Relaxed structures from a DFT study of these cases:
- a 2-atom Ti cluster on bare TiN(111), ending in Ti
- a single Ti adatom on bare TiN(111), ending in Ti
- a 3-atom Ti cluster on bare TiN(111), ending in Ti
- a 4-atom Ti cluster on bare TiN(111), ending in Ti
- a 5-atom Ti cluster on bare TiN(111), ending in Ti
- a 6-atom Ti cluster on bare TiN(111), ending in Ti

They can include metastable forms and reference structures, such as a clean host or a free molecule. Learned potentials proposed many of the starting structures, and made any amorphous part.

A slab (N36O12Ti53, net moment 1 μB), relaxed in r2SCAN+rVV10 with the first 48 atoms held:
101
Lattice="10.3475 0 0 -5.1737 8.9612 0 0 0 26.7" pbc="T T F"
O 1.725 0 2
O 6.898 0 2
O -0.862 1.494 2
O 4.311 1.494 2
O 1.725 2.987 2
O 6.898 2.987 2
O -0.862 4.481 2
O 4.311 4.481 2
O -3.449 5.974 2
O 1.725 5.974 2
O -0.862 7.468 2
O 4.311 7.468 2
Ti 3.449 0 2.95
Ti 8.623 0 2.95
Ti 0.862 1.494 2.95
Ti 6.036 1.494 2.95
Ti -1.725 2.987 2.95
Ti 3.449 2.987 2.95
Ti 0.862 4.481 2.95
Ti 6.036 4.481 2.95
Ti -1.725 5.974 2.95
Ti 3.449 5.974 2.95
Ti -4.312 7.468 2.95
Ti 0.862 7.468 2.95
N 0 0 4.17
N 5.174 0 4.17
N 2.587 1.494 4.17
N 7.761 1.494 4.17
N 0 2.987 4.17
N 5.174 2.987 4.17
N -2.587 4.481 4.17
N 2.587 4.481 4.17
N 0 5.974 4.17
N 5.174 5.974 4.17
N -2.587 7.468 4.17
N 2.587 7.468 4.17
Ti 1.725 0 5.389
Ti 6.898 0 5.389
Ti -0.862 1.494 5.389
Ti 4.311 1.494 5.389
Ti 1.725 2.987 5.389
Ti 6.898 2.987 5.389
Ti -0.862 4.481 5.389
Ti 4.311 4.481 5.389
Ti -3.449 5.974 5.389
Ti 1.725 5.974 5.389
Ti -0.862 7.468 5.389
Ti 4.311 7.468 5.389
N 3.455 0.003 6.614
N 8.618 -0.001 6.636
N 0.853 1.483 6.632
N 6.044 1.496 6.622
N 3.45 2.984 6.617
N 8.62 2.99 6.63
N 0.864 4.464 6.623
N 6.038 4.498 6.622
N -1.723 5.978 6.617
N 3.447 5.971 6.629
N 0.873 7.466 6.621
N 6.027 7.478 6.631
Ti 5.189 0 7.846
Ti 5.176 2.999 7.831
Ti 0.01 5.963 7.833
Ti -2.594 7.477 7.842
Ti 2.584 1.494 7.851
Ti 7.775 1.505 7.878
Ti -0.017 2.963 7.88
Ti -2.581 4.5 7.865
Ti 2.591 4.459 7.862
Ti 5.161 6.003 7.883
Ti 2.6 7.453 7.879
Ti 5.143 8.958 7.902
N 4.312 1.506 9.03
N 1.729 5.964 9.043
N -0.859 7.458 9.014
N 1.721 0.002 9.084
N 6.909 0.005 9.058
N 9.471 1.491 9.146
N 1.727 2.964 9.086
N 6.907 2.997 9.053
N -0.864 4.461 9.075
N 4.305 4.491 9.059
N -3.446 6 9.072
N 4.299 7.464 9.155
Ti 8.564 -0.001 10.243
Ti 0.916 1.482 10.23
Ti 5.987 1.512 10.231
Ti 3.492 2.979 10.247
Ti 0.858 4.501 10.176
Ti 6.02 4.463 10.177
Ti -1.686 5.995 10.194
Ti -4.248 7.466 10.239
Ti 0.824 7.468 10.241
Ti -1.685 8.95 10.23
Ti 8.583 2.994 10.254
Ti 3.409 5.949 10.251
Ti 5.361 3.207 12.325
Ti 3.114 1.358 12.448
Ti 0.684 5.983 12.389
Ti -1.885 7.33 12.401
Ti 5.597 0.095 12.477

A slab (N36O12Ti53, net moment 0.3 μB), relaxed in RPBE with the first 48 atoms held:
101
Lattice="10.3475 0 0 -5.1737 8.9612 0 0 0 26.7" pbc="T T F"
O 1.725 0 2
O 6.898 0 2
O -0.862 1.494 2
O 4.311 1.494 2
O 1.725 2.987 2
O 6.898 2.987 2
O -0.862 4.481 2
O 4.311 4.481 2
O -3.449 5.974 2
O 1.725 5.974 2
O -0.862 7.468 2
O 4.311 7.468 2
Ti 3.449 0 2.95
Ti 8.623 0 2.95
Ti 0.862 1.494 2.95
Ti 6.036 1.494 2.95
Ti -1.725 2.987 2.95
Ti 3.449 2.987 2.95
Ti 0.862 4.481 2.95
Ti 6.036 4.481 2.95
Ti -1.725 5.974 2.95
Ti 3.449 5.974 2.95
Ti -4.312 7.468 2.95
Ti 0.862 7.468 2.95
N 0 0 4.17
N 5.174 0 4.17
N 2.587 1.494 4.17
N 7.761 1.494 4.17
N 0 2.987 4.17
N 5.174 2.987 4.17
N -2.587 4.481 4.17
N 2.587 4.481 4.17
N 0 5.974 4.17
N 5.174 5.974 4.17
N -2.587 7.468 4.17
N 2.587 7.468 4.17
Ti 1.725 0 5.389
Ti 6.898 0 5.389
Ti -0.862 1.494 5.389
Ti 4.311 1.494 5.389
Ti 1.725 2.987 5.389
Ti 6.898 2.987 5.389
Ti -0.862 4.481 5.389
Ti 4.311 4.481 5.389
Ti -3.449 5.974 5.389
Ti 1.725 5.974 5.389
Ti -0.862 7.468 5.389
Ti 4.311 7.468 5.389
N 0.864 7.471 6.645
N 8.625 0.004 6.654
N 0.856 1.493 6.664
N 6.038 1.498 6.654
N -1.716 3.002 6.66
N 3.45 2.977 6.665
N 0.87 4.479 6.659
N 6.039 4.475 6.664
N -1.729 5.98 6.659
N 3.451 5.964 6.659
N 6.027 7.464 6.664
N -1.735 8.957 6.659
Ti 0.003 -0.001 7.927
Ti 5.17 0.003 7.888
Ti 2.565 1.487 7.931
Ti 7.774 1.517 7.904
Ti 0.011 3 7.93
Ti 5.172 2.99 7.927
Ti -2.582 4.497 7.929
Ti 2.598 4.453 7.922
Ti 0.002 5.978 7.897
Ti 5.179 5.954 7.928
Ti -2.617 7.465 7.922
Ti 2.591 7.468 7.886
N 6.904 0.011 9.113
N 4.302 1.489 9.134
N 1.715 5.983 9.122
N -0.85 7.465 9.122
N 4.313 7.457 9.135
N -0.858 1.51 9.164
N 1.729 2.975 9.203
N 6.91 2.999 9.165
N -0.853 4.495 9.161
N 4.317 4.455 9.195
N 6.885 5.971 9.201
N -3.474 8.953 9.196
Ti 0.838 1.488 10.328
Ti 6.032 1.462 10.308
Ti 3.46 2.947 10.325
Ti -1.723 2.988 10.313
Ti 0.858 4.538 10.306
Ti 6.042 4.458 10.327
Ti -1.673 6 10.302
Ti 3.41 5.992 10.259
Ti 5.997 7.456 10.325
Ti -1.687 8.936 10.265
Ti 3.423 8.943 10.308
Ti 0.885 7.509 10.378
Ti 4.948 0.153 12.537
Ti 2.83 7.314 12.541
Ti 7.54 1.082 12.606
Ti 0.063 6.126 12.589
Ti 1.27 8.114 14.31

A slab (N36O12Ti54, net moment 1.6 μB), relaxed in PBEsol with the first 48 atoms held:
102
Lattice="10.3475 0 0 -5.1737 8.9612 0 0 0 26.7" pbc="T T F"
O 1.725 0 2
O 6.898 0 2
O -0.862 1.494 2
O 4.311 1.494 2
O 1.725 2.987 2
O 6.898 2.987 2
O -0.862 4.481 2
O 4.311 4.481 2
O -3.449 5.974 2
O 1.725 5.974 2
O -0.862 7.468 2
O 4.311 7.468 2
Ti 3.449 0 2.95
Ti 8.623 0 2.95
Ti 0.862 1.494 2.95
Ti 6.036 1.494 2.95
Ti -1.725 2.987 2.95
Ti 3.449 2.987 2.95
Ti 0.862 4.481 2.95
Ti 6.036 4.481 2.95
Ti -1.725 5.974 2.95
Ti 3.449 5.974 2.95
Ti -4.312 7.468 2.95
Ti 0.862 7.468 2.95
N 0 0 4.17
N 5.174 0 4.17
N 2.587 1.494 4.17
N 7.761 1.494 4.17
N 0 2.987 4.17
N 5.174 2.987 4.17
N -2.587 4.481 4.17
N 2.587 4.481 4.17
N 0 5.974 4.17
N 5.174 5.974 4.17
N -2.587 7.468 4.17
N 2.587 7.468 4.17
Ti 1.725 0 5.389
Ti 6.898 0 5.389
Ti -0.862 1.494 5.389
Ti 4.311 1.494 5.389
Ti 1.725 2.987 5.389
Ti 6.898 2.987 5.389
Ti -0.862 4.481 5.389
Ti 4.311 4.481 5.389
Ti -3.449 5.974 5.389
Ti 1.725 5.974 5.389
Ti -0.862 7.468 5.389
Ti 4.311 7.468 5.389
N 3.449 0.001 6.601
N 8.61 0.002 6.613
N 0.861 1.49 6.606
N 6.037 1.513 6.613
N -1.715 2.984 6.612
N 3.456 2.995 6.618
N 0.874 4.472 6.618
N 6.034 4.488 6.616
N -1.716 5.972 6.603
N 3.445 5.979 6.624
N 0.867 7.469 6.609
N 6.029 7.46 6.612
Ti 5.187 0.014 7.81
Ti 2.585 1.506 7.814
Ti 7.753 1.506 7.849
Ti 0.013 2.979 7.842
Ti 7.765 4.471 7.81
Ti 0.023 5.968 7.821
Ti -2.596 7.456 7.803
Ti 5.161 8.951 7.817
Ti 5.175 3.014 7.863
Ti 2.604 4.48 7.865
Ti 5.154 5.965 7.856
Ti 2.581 7.474 7.853
N 4.311 1.495 9.038
N 9.483 1.49 9.046
N -0.854 4.479 9.029
N -3.45 5.973 9.03
N -0.85 7.472 8.992
N -3.458 8.956 9.006
N 6.889 0.018 9.069
N 1.734 2.993 9.073
N 6.907 3.003 9.079
N 4.304 4.492 9.139
N 1.734 5.967 9.079
N 4.309 7.464 9.069
Ti 8.666 0.01 10.159
Ti 0.871 1.46 10.17
Ti 6.004 1.471 10.178
Ti 3.427 2.919 10.18
Ti -1.718 3.027 10.175
Ti 0.824 4.511 10.198
Ti 6.11 4.511 10.176
Ti -1.714 5.999 10.165
Ti 3.441 6.001 10.196
Ti -4.277 7.505 10.211
Ti 0.825 7.481 10.188
Ti -1.731 8.932 10.155
Ti 0.022 0.005 12.301
Ti 2.445 1.219 12.349
Ti -2.394 4.589 12.315
Ti -0.127 6.137 12.372
Ti -0.211 8.856 12.367
Ti -2.546 7.446 12.501

A slab (N36O12Ti54, net moment 1.1 μB), relaxed in PBEsol with the first 48 atoms held:
102
Lattice="10.3475 0 0 -5.1737 8.9612 0 0 0 26.7" pbc="T T F"
O 1.725 0 2
O 6.898 0 2
O -0.862 1.494 2
O 4.311 1.494 2
O 1.725 2.987 2
O 6.898 2.987 2
O -0.862 4.481 2
O 4.311 4.481 2
O -3.449 5.974 2
O 1.725 5.974 2
O -0.862 7.468 2
O 4.311 7.468 2
Ti 3.449 0 2.95
Ti 8.623 0 2.95
Ti 0.862 1.494 2.95
Ti 6.036 1.494 2.95
Ti -1.725 2.987 2.95
Ti 3.449 2.987 2.95
Ti 0.862 4.481 2.95
Ti 6.036 4.481 2.95
Ti -1.725 5.974 2.95
Ti 3.449 5.974 2.95
Ti -4.312 7.468 2.95
Ti 0.862 7.468 2.95
N 0 0 4.17
N 5.174 0 4.17
N 2.587 1.494 4.17
N 7.761 1.494 4.17
N 0 2.987 4.17
N 5.174 2.987 4.17
N -2.587 4.481 4.17
N 2.587 4.481 4.17
N 0 5.974 4.17
N 5.174 5.974 4.17
N -2.587 7.468 4.17
N 2.587 7.468 4.17
Ti 1.725 0 5.389
Ti 6.898 0 5.389
Ti -0.862 1.494 5.389
Ti 4.311 1.494 5.389
Ti 1.725 2.987 5.389
Ti 6.898 2.987 5.389
Ti -0.862 4.481 5.389
Ti 4.311 4.481 5.389
Ti -3.449 5.974 5.389
Ti 1.725 5.974 5.389
Ti -0.862 7.468 5.389
Ti 4.311 7.468 5.389
N 3.453 0.012 6.619
N 0.862 1.488 6.614
N 6.034 1.49 6.608
N 3.431 2.993 6.617
N 8.625 2.98 6.598
N 0.86 4.491 6.614
N 6.029 4.479 6.598
N -1.718 5.986 6.611
N 3.445 5.972 6.614
N -4.301 7.47 6.614
N 0.871 7.477 6.619
N 3.463 8.949 6.617
Ti 7.765 1.469 7.814
Ti 0.004 2.99 7.819
Ti 5.15 2.979 7.814
Ti 7.759 4.478 7.785
Ti 0.019 5.997 7.845
Ti 5.174 5.979 7.819
Ti -2.577 7.495 7.845
Ti -0.001 8.96 7.848
Ti 2.571 1.497 7.857
Ti 2.56 4.492 7.856
Ti 2.598 7.455 7.857
Ti -5.151 8.944 7.856
N 9.486 1.489 9.032
N 6.893 2.977 8.976
N -0.862 4.484 9.011
N 4.307 4.479 9.032
N -3.446 5.976 9.011
N 1.736 0 9.118
N 4.299 1.504 9.062
N 1.709 2.997 9.081
N 1.719 5.984 9.119
N -0.843 7.501 9.103
N 4.328 7.459 9.081
N 1.74 8.955 9.062
Ti 8.603 2.997 10.147
Ti 6.055 4.468 10.147
Ti -1.739 5.949 10.092
Ti 3.459 0.039 10.176
Ti 8.638 0.036 10.184
Ti 0.816 1.534 10.167
Ti 6.062 1.539 10.162
Ti 3.473 3.018 10.184
Ti 0.8 4.451 10.189
Ti 3.508 5.955 10.167
Ti 6.041 7.399 10.189
Ti 0.891 7.496 10.176
Ti -2.45 4.718 12.272
Ti 7.657 1.711 12.394
Ti -0.333 2.917 12.425
Ti 5.414 3.006 12.394
Ti 5.279 5.651 12.424
Ti 7.289 3.663 14.136

A slab (N36O12Ti54), relaxed in PBEsol with the first 48 atoms held:
102
Lattice="10.3475 0 0 -5.1737 8.9612 0 0 0 26.7" pbc="T T F"
O 1.725 0 2
O 6.898 0 2
O -0.862 1.494 2
O 4.311 1.494 2
O 1.725 2.987 2
O 6.898 2.987 2
O -0.862 4.481 2
O 4.311 4.481 2
O -3.449 5.974 2
O 1.725 5.974 2
O -0.862 7.468 2
O 4.311 7.468 2
Ti 3.449 0 2.95
Ti 8.623 0 2.95
Ti 0.862 1.494 2.95
Ti 6.036 1.494 2.95
Ti -1.725 2.987 2.95
Ti 3.449 2.987 2.95
Ti 0.862 4.481 2.95
Ti 6.036 4.481 2.95
Ti -1.725 5.974 2.95
Ti 3.449 5.974 2.95
Ti -4.312 7.468 2.95
Ti 0.862 7.468 2.95
N 0 0 4.17
N 5.174 0 4.17
N 2.587 1.494 4.17
N 7.761 1.494 4.17
N 0 2.987 4.17
N 5.174 2.987 4.17
N -2.587 4.481 4.17
N 2.587 4.481 4.17
N 0 5.974 4.17
N 5.174 5.974 4.17
N -2.587 7.468 4.17
N 2.587 7.468 4.17
Ti 1.725 0 5.389
Ti 6.898 0 5.389
Ti -0.862 1.494 5.389
Ti 4.311 1.494 5.389
Ti 1.725 2.987 5.389
Ti 6.898 2.987 5.389
Ti -0.862 4.481 5.389
Ti 4.311 4.481 5.389
Ti -3.449 5.974 5.389
Ti 1.725 5.974 5.389
Ti -0.862 7.468 5.389
Ti 4.311 7.468 5.389
N 8.616 0.004 6.613
N 0.864 1.494 6.6
N 6.032 1.494 6.607
N 3.452 2.995 6.606
N 8.616 2.984 6.613
N 0.865 4.486 6.607
N 6.035 4.489 6.618
N -1.718 5.964 6.617
N 3.456 5.985 6.617
N -4.309 7.463 6.607
N 0.862 7.459 6.618
N -1.721 8.954 6.606
Ti 2.598 1.494 7.808
Ti -0.003 2.997 7.812
Ti 5.182 3.004 7.831
Ti 2.59 4.492 7.827
Ti -2.583 7.457 7.827
Ti 0.009 8.944 7.832
Ti 5.17 8.951 7.811
Ti 7.742 1.494 7.851
Ti 7.755 4.47 7.854
Ti 0.005 5.967 7.857
Ti 5.179 5.981 7.857
Ti 2.58 7.479 7.854
N -0.854 1.494 9.027
N 4.309 1.493 8.976
N 1.723 2.989 9.01
N -3.45 8.96 9.011
N 6.896 3.012 9.097
N -0.866 4.474 9.063
N 4.316 4.486 9.062
N -3.443 5.963 9.077
N 1.731 5.986 9.079
N -0.858 7.464 9.062
N 4.308 7.474 9.063
N 1.722 8.937 9.099
Ti 5.99 1.495 10.1
Ti 3.432 0.034 10.169
Ti 8.684 0.014 10.16
Ti 0.872 1.495 10.158
Ti -1.664 2.974 10.16
Ti 3.432 2.954 10.166
Ti 0.881 4.448 10.191
Ti 6.013 4.476 10.201
Ti 3.442 5.942 10.175
Ti -1.733 6.007 10.174
Ti -4.292 7.501 10.191
Ti 0.839 7.473 10.202
Ti 0.142 0.034 12.348
Ti 4.637 1.51 12.269
Ti 0.142 2.95 12.349
Ti 2.571 4.2 12.347
Ti -2.599 7.733 12.344
Ti 2.268 1.487 12.743

A slab (N36O12Ti54), relaxed in PBEsol with the first 48 atoms held:
102
Lattice="10.3475 0 0 -5.1737 8.9612 0 0 0 26.7" pbc="T T F"
O 1.725 0 2
O 6.898 0 2
O -0.862 1.494 2
O 4.311 1.494 2
O 1.725 2.987 2
O 6.898 2.987 2
O -0.862 4.481 2
O 4.311 4.481 2
O -3.449 5.974 2
O 1.725 5.974 2
O -0.862 7.468 2
O 4.311 7.468 2
Ti 3.449 0 2.95
Ti 8.623 0 2.95
Ti 0.862 1.494 2.95
Ti 6.036 1.494 2.95
Ti -1.725 2.987 2.95
Ti 3.449 2.987 2.95
Ti 0.862 4.481 2.95
Ti 6.036 4.481 2.95
Ti -1.725 5.974 2.95
Ti 3.449 5.974 2.95
Ti -4.312 7.468 2.95
Ti 0.862 7.468 2.95
N 0 0 4.17
N 5.174 0 4.17
N 2.587 1.494 4.17
N 7.761 1.494 4.17
N 0 2.987 4.17
N 5.174 2.987 4.17
N -2.587 4.481 4.17
N 2.587 4.481 4.17
N 0 5.974 4.17
N 5.174 5.974 4.17
N -2.587 7.468 4.17
N 2.587 7.468 4.17
Ti 1.725 0 5.389
Ti 6.898 0 5.389
Ti -0.862 1.494 5.389
Ti 4.311 1.494 5.389
Ti 1.725 2.987 5.389
Ti 6.898 2.987 5.389
Ti -0.862 4.481 5.389
Ti 4.311 4.481 5.389
Ti -3.449 5.974 5.389
Ti 1.725 5.974 5.389
Ti -0.862 7.468 5.389
Ti 4.311 7.468 5.389
N 8.617 0.005 6.619
N 0.855 1.493 6.607
N 6.04 1.49 6.608
N 3.448 2.985 6.6
N 8.61 2.985 6.616
N 0.856 4.479 6.609
N 6.036 4.489 6.611
N -1.716 5.969 6.617
N 3.454 5.979 6.614
N -4.31 7.472 6.607
N 0.868 7.457 6.616
N -1.718 8.956 6.604
Ti 10.329 0.001 7.834
Ti 2.578 1.487 7.81
Ti -0.012 2.983 7.827
Ti 5.183 2.987 7.813
Ti 2.582 4.489 7.809
Ti 5.18 5.989 7.85
Ti -2.573 7.452 7.825
Ti 0.011 8.951 7.828
Ti 7.752 1.493 7.86
Ti 7.754 4.488 7.852
Ti 0.002 5.968 7.855
Ti 2.598 7.468 7.854
N 1.723 0.003 8.974
N 4.317 1.499 9.003
N 1.722 2.982 9.018
N 4.305 4.473 9.027
N 9.482 1.491 9.064
N 6.894 2.994 9.065
N -0.873 4.481 9.069
N -3.428 5.966 9.088
N 1.729 5.974 9.06
N -0.856 7.458 9.063
N 4.29 7.48 9.099
N 1.731 8.95 9.087
Ti 3.431 0.027 10.142
Ti -4.282 7.504 10.098
Ti 8.639 0.016 10.199
Ti 0.9 1.484 10.195
Ti 5.994 1.504 10.195
Ti -1.687 2.983 10.172
Ti 3.453 2.972 10.162
Ti 0.877 4.443 10.185
Ti 5.995 4.442 10.159
Ti 3.427 5.912 10.159
Ti -1.726 6 10.205
Ti 0.842 7.485 10.178
Ti 0.157 2.915 12.329
Ti 2.508 4.366 12.341
Ti -3.381 8.536 12.261
Ti 4.867 0.228 12.362
Ti 5.058 2.941 12.358
Ti 2.718 1.816 12.731

A slab (N36O12Ti54, net moment 1.4 μB), relaxed in PBEsol with the first 48 atoms held:
102
Lattice="10.3475 0 0 -5.1737 8.9612 0 0 0 26.7" pbc="T T F"
O 1.725 0 2
O 6.898 0 2
O -0.862 1.494 2
O 4.311 1.494 2
O 1.725 2.987 2
O 6.898 2.987 2
O -0.862 4.481 2
O 4.311 4.481 2
O -3.449 5.974 2
O 1.725 5.974 2
O -0.862 7.468 2
O 4.311 7.468 2
Ti 3.449 0 2.95
Ti 8.623 0 2.95
Ti 0.862 1.494 2.95
Ti 6.036 1.494 2.95
Ti -1.725 2.987 2.95
Ti 3.449 2.987 2.95
Ti 0.862 4.481 2.95
Ti 6.036 4.481 2.95
Ti -1.725 5.974 2.95
Ti 3.449 5.974 2.95
Ti -4.312 7.468 2.95
Ti 0.862 7.468 2.95
N 0 0 4.17
N 5.174 0 4.17
N 2.587 1.494 4.17
N 7.761 1.494 4.17
N 0 2.987 4.17
N 5.174 2.987 4.17
N -2.587 4.481 4.17
N 2.587 4.481 4.17
N 0 5.974 4.17
N 5.174 5.974 4.17
N -2.587 7.468 4.17
N 2.587 7.468 4.17
Ti 1.725 0 5.389
Ti 6.898 0 5.389
Ti -0.862 1.494 5.389
Ti 4.311 1.494 5.389
Ti 1.725 2.987 5.389
Ti 6.898 2.987 5.389
Ti -0.862 4.481 5.389
Ti 4.311 4.481 5.389
Ti -3.449 5.974 5.389
Ti 1.725 5.974 5.389
Ti -0.862 7.468 5.389
Ti 4.311 7.468 5.389
N 8.617 0.004 6.614
N 0.854 1.497 6.598
N 6.032 1.486 6.613
N 3.45 2.996 6.598
N 8.605 2.984 6.616
N 0.859 4.486 6.609
N 6.035 4.488 6.614
N -1.72 5.963 6.62
N 3.461 5.988 6.617
N -4.303 7.467 6.613
N 0.87 7.458 6.62
N -1.719 8.952 6.61
Ti 2.585 1.497 7.785
Ti -0.023 2.998 7.818
Ti 5.179 2.986 7.817
Ti 2.589 4.506 7.819
Ti -2.578 7.441 7.846
Ti 0.018 8.94 7.847
Ti 5.172 8.956 7.817
Ti 7.735 1.483 7.856
Ti 7.744 4.479 7.857
Ti 0 5.975 7.853
Ti 5.196 5.991 7.856
Ti 2.597 7.481 7.857
N 1.725 0.003 9.007
N 4.309 1.495 9.007
N 9.48 1.499 9.032
N 1.717 3 8.977
N 4.31 4.488 9.032
N 6.882 2.981 9.076
N -0.875 4.473 9.066
N -3.44 5.975 9.116
N 1.737 5.981 9.066
N -0.843 7.435 9.103
N 4.325 7.479 9.076
N 1.719 8.954 9.116
Ti 3.432 0.03 10.091
Ti 0.88 1.508 10.147
Ti 3.428 2.979 10.147
Ti 8.68 0.024 10.167
Ti 5.971 1.532 10.183
Ti -1.705 2.963 10.183
Ti 0.887 4.438 10.171
Ti 5.987 4.444 10.166
Ti -1.721 5.944 10.177
Ti 3.461 5.945 10.183
Ti 0.887 7.449 10.177
Ti -4.311 7.543 10.183
Ti 2.75 1.215 12.275
Ti 0.119 0.291 12.418
Ti 0.259 2.93 12.403
Ti 4.863 3.037 12.417
Ti 2.509 4.23 12.403
Ti 2.146 2.253 14.13

A slab (N36O12Ti54, net moment 1 μB), relaxed in r2SCAN+rVV10 with the first 48 atoms held:
102
Lattice="10.3475 0 0 -5.1737 8.9612 0 0 0 26.7" pbc="T T F"
O 1.725 0 2
O 6.898 0 2
O -0.862 1.494 2
O 4.311 1.494 2
O 1.725 2.987 2
O 6.898 2.987 2
O -0.862 4.481 2
O 4.311 4.481 2
O -3.449 5.974 2
O 1.725 5.974 2
O -0.862 7.468 2
O 4.311 7.468 2
Ti 3.449 0 2.95
Ti 8.623 0 2.95
Ti 0.862 1.494 2.95
Ti 6.036 1.494 2.95
Ti -1.725 2.987 2.95
Ti 3.449 2.987 2.95
Ti 0.862 4.481 2.95
Ti 6.036 4.481 2.95
Ti -1.725 5.974 2.95
Ti 3.449 5.974 2.95
Ti -4.312 7.468 2.95
Ti 0.862 7.468 2.95
N 0 0 4.17
N 5.174 0 4.17
N 2.587 1.494 4.17
N 7.761 1.494 4.17
N 0 2.987 4.17
N 5.174 2.987 4.17
N -2.587 4.481 4.17
N 2.587 4.481 4.17
N 0 5.974 4.17
N 5.174 5.974 4.17
N -2.587 7.468 4.17
N 2.587 7.468 4.17
Ti 1.725 0 5.389
Ti 6.898 0 5.389
Ti -0.862 1.494 5.389
Ti 4.311 1.494 5.389
Ti 1.725 2.987 5.389
Ti 6.898 2.987 5.389
Ti -0.862 4.481 5.389
Ti 4.311 4.481 5.389
Ti -3.449 5.974 5.389
Ti 1.725 5.974 5.389
Ti -0.862 7.468 5.389
Ti 4.311 7.468 5.389
N 8.616 0.001 6.623
N 0.867 1.494 6.613
N 6.03 1.494 6.618
N 3.448 2.994 6.621
N 8.616 2.987 6.622
N 0.867 4.483 6.625
N 6.036 4.491 6.63
N -1.716 5.967 6.631
N 3.458 5.982 6.631
N -4.307 7.466 6.625
N 0.862 7.457 6.63
N -1.725 8.954 6.621
Ti 2.596 1.494 7.843
Ti -0.006 2.997 7.833
Ti 5.168 8.952 7.833
Ti 7.743 1.494 7.866
Ti 5.179 3.012 7.853
Ti 2.593 4.491 7.856
Ti 7.754 4.474 7.873
Ti 0.011 5.962 7.887
Ti 5.185 5.987 7.887
Ti -2.581 7.457 7.855
Ti 2.58 7.475 7.873
Ti 0.005 8.937 7.852
N 1.726 0 9.046
N 4.31 1.494 9.001
N 9.482 1.494 9.034
N 1.726 2.987 9.047
N 6.889 3.014 9.098
N -0.856 4.471 9.077
N 4.317 4.489 9.084
N -3.446 5.968 9.107
N 1.728 5.981 9.108
N -0.857 7.46 9.083
N 4.318 7.478 9.077
N 1.715 8.935 9.098
Ti 6 1.494 10.139
Ti 8.668 0.011 10.2
Ti 0.838 1.494 10.213
Ti -1.679 2.976 10.2
Ti -1.73 5.995 10.218
Ti 3.444 5.954 10.218
Ti 3.444 0.034 10.251
Ti 3.444 2.953 10.252
Ti 0.885 4.425 10.268
Ti 6.016 4.468 10.26
Ti -4.288 7.524 10.269
Ti 0.841 7.481 10.26
Ti 4.855 1.488 12.341
Ti 10.271 0.013 12.406
Ti -0.074 2.974 12.406
Ti 2.758 4.277 12.434
Ti -2.415 7.668 12.434
Ti 2.257 1.49 12.594

A slab (N36O12Ti54, net moment 0.6 μB), relaxed in RPBE with the first 48 atoms held:
102
Lattice="10.3475 0 0 -5.1737 8.9612 0 0 0 26.7" pbc="T T F"
O 1.725 0 2
O 6.898 0 2
O -0.862 1.494 2
O 4.311 1.494 2
O 1.725 2.987 2
O 6.898 2.987 2
O -0.862 4.481 2
O 4.311 4.481 2
O -3.449 5.974 2
O 1.725 5.974 2
O -0.862 7.468 2
O 4.311 7.468 2
Ti 3.449 0 2.95
Ti 8.623 0 2.95
Ti 0.862 1.494 2.95
Ti 6.036 1.494 2.95
Ti -1.725 2.987 2.95
Ti 3.449 2.987 2.95
Ti 0.862 4.481 2.95
Ti 6.036 4.481 2.95
Ti -1.725 5.974 2.95
Ti 3.449 5.974 2.95
Ti -4.312 7.468 2.95
Ti 0.862 7.468 2.95
N 0 0 4.17
N 5.174 0 4.17
N 2.587 1.494 4.17
N 7.761 1.494 4.17
N 0 2.987 4.17
N 5.174 2.987 4.17
N -2.587 4.481 4.17
N 2.587 4.481 4.17
N 0 5.974 4.17
N 5.174 5.974 4.17
N -2.587 7.468 4.17
N 2.587 7.468 4.17
Ti 1.725 0 5.389
Ti 6.898 0 5.389
Ti -0.862 1.494 5.389
Ti 4.311 1.494 5.389
Ti 1.725 2.987 5.389
Ti 6.898 2.987 5.389
Ti -0.862 4.481 5.389
Ti 4.311 4.481 5.389
Ti -3.449 5.974 5.389
Ti 1.725 5.974 5.389
Ti -0.862 7.468 5.389
Ti 4.311 7.468 5.389
N 0.865 1.494 6.649
N 8.618 0.002 6.658
N 6.031 1.494 6.654
N 3.449 2.993 6.654
N 8.618 2.985 6.658
N 0.866 4.484 6.656
N 6.035 4.489 6.664
N -1.718 5.967 6.663
N 3.456 5.982 6.663
N -4.308 7.465 6.656
N 0.862 7.459 6.664
N -1.725 8.956 6.654
Ti 2.596 1.494 7.895
Ti 7.744 1.493 7.919
Ti -0.004 2.995 7.894
Ti 5.181 3.006 7.908
Ti 2.592 4.491 7.911
Ti 7.754 4.472 7.928
Ti 0.006 5.966 7.934
Ti 5.179 5.983 7.934
Ti -2.581 7.457 7.911
Ti 2.58 7.477 7.928
Ti 0.007 8.942 7.908
Ti 5.17 8.953 7.894
N 1.726 0.002 9.129
N -0.86 1.494 9.129
N 4.31 1.494 9.08
N 1.725 2.986 9.129
N 6.894 3.012 9.181
N -0.864 4.474 9.159
N 4.317 4.488 9.166
N -3.444 5.966 9.181
N 1.73 5.983 9.181
N -0.857 7.46 9.166
N 4.31 7.474 9.159
N 1.72 8.936 9.182
Ti 6.001 1.494 10.232
Ti 3.445 0.033 10.33
Ti 8.667 0.012 10.298
Ti 0.856 1.494 10.322
Ti -1.682 2.975 10.298
Ti 3.445 2.954 10.328
Ti 0.875 4.446 10.344
Ti 6.017 4.474 10.35
Ti -1.73 5.993 10.317
Ti 3.444 5.955 10.317
Ti -4.298 7.503 10.344
Ti 0.844 7.474 10.35
Ti 4.725 1.507 12.472
Ti 0.036 0.015 12.553
Ti 0.037 2.972 12.554
Ti 2.615 4.247 12.556
Ti -2.554 7.695 12.554
Ti 2.222 1.491 12.938
